Relaxed crystal structures

Mg2Pd9Pb (I4mm), relaxed in r2SCAN:
{"group": "I4mm", "cell": {"a": 4.03, "c": 23.298}, "sites": [["Mg", "2a", 0, 0, 0], ["Mg", "2a", 0, 0, 0.161], ["Pd", "2a", 0, 0, 0.3287], ["Pd", "2a", 0, 0, 0.4992], ["Pd", "2a", 0, 0, 0.6621], ["Pd", "4b", 0, 0.5, 0.0807], ["Pd", "4b", 0, 0.5, 0.2431], ["Pd", "4b", 0, 0.5, 0.4176], ["Pb", "2a", 0, 0, 0.8314]]}

Mg2Pd (I4/mmm), relaxed in r2SCAN:
{"group": "I4/mmm", "cell": {"a": 3.237, "c": 10.166}, "sites": [["Pd", "2a", 0, 0, 0], ["Mg", "4e", 0, 0, 0.3538]]}

Mg6Pd (I4/mmm), relaxed in r2SCAN:
{"group": "I4/mmm", "cell": {"a": 3.198, "c": 28.226}, "sites": [["Pd", "2a", 0, 0, 0], ["Mg", "4e", 0, 0, 0.446], ["Mg", "4e", 0, 0, 0.1325], ["Mg", "4e", 0, 0, 0.2893]]}

Mg6Pd (I4/mmm), relaxed in PBE:
{"group": "I4/mmm", "cell": {"a": 3.249, "c": 27.82}, "sites": [["Pd", "2a", 0, 0, 0], ["Mg", "4e", 0, 0, 0.4455], ["Mg", "4e", 0, 0, 0.1333], ["Mg", "4e", 0, 0, 0.2889]]}

Mg9Pd2Pb (P4/mmm), relaxed in r2SCAN:
{"group": "P4/mmm", "cell": {"a": 4.5, "c": 12.186}, "sites": [["Pd", "2f", 0, 0.5, 0], ["Mg", "2g", 0, 0, 0.1259], ["Mg", "2h", 0.5, 0.5, 0.1267], ["Mg", "4i", 0, 0.5, 0.311], ["Pb", "1b", 0, 0, 0.5], ["Mg", "1d", 0.5, 0.5, 0.5]]}

Mg5Pd (P4/mmm), relaxed in r2SCAN:
{"group": "P4/mmm", "cell": {"a": 3.273, "c": 11.236}, "sites": [["Pd", "1a", 0, 0, 0], ["Mg", "2h", 0.5, 0.5, 0.1306], ["Mg", "2g", 0, 0, 0.3157], ["Mg", "1d", 0.5, 0.5, 0.5]]}

Mg5Pd (P4/mmm), relaxed in r2SCAN:
{"group": "P4/mmm", "cell": {"a": 3.239, "c": 23.149}, "sites": [["Mg", "1a", 0, 0, 0], ["Pd", "2h", 0.5, 0.5, 0.068], ["Mg", "2g", 0, 0, 0.1298], ["Mg", "2h", 0.5, 0.5, 0.2214], ["Mg", "2g", 0, 0, 0.3133], ["Mg", "2h", 0.5, 0.5, 0.4063], ["Mg", "1b", 0, 0, 0.5]]}
